Relaxed crystal structures

Fe5Al2Si (I4/mmm), relaxed in r2SCAN:
{"group": "I4/mmm", "cell": {"a": 4.201, "c": 10.734}, "sites": [["Fe", "2a", 0, 0, 0], ["Fe", "8g", 0, 0.5, 0.1144], ["Al", "4e", 0, 0, 0.2476], ["Si", "2b", 0, 0, 0.5]]}

Sc4Mg3Fe (Im-3m), relaxed in r2SCAN:
{"group": "Im-3m", "cell": {"a": 7.027}, "sites": [["Fe", "2a", 0, 0, 0], ["Mg", "6b", 0, 0.5, 0.5], ["Sc", "8c", 0.25, 0.25, 0.25]]}
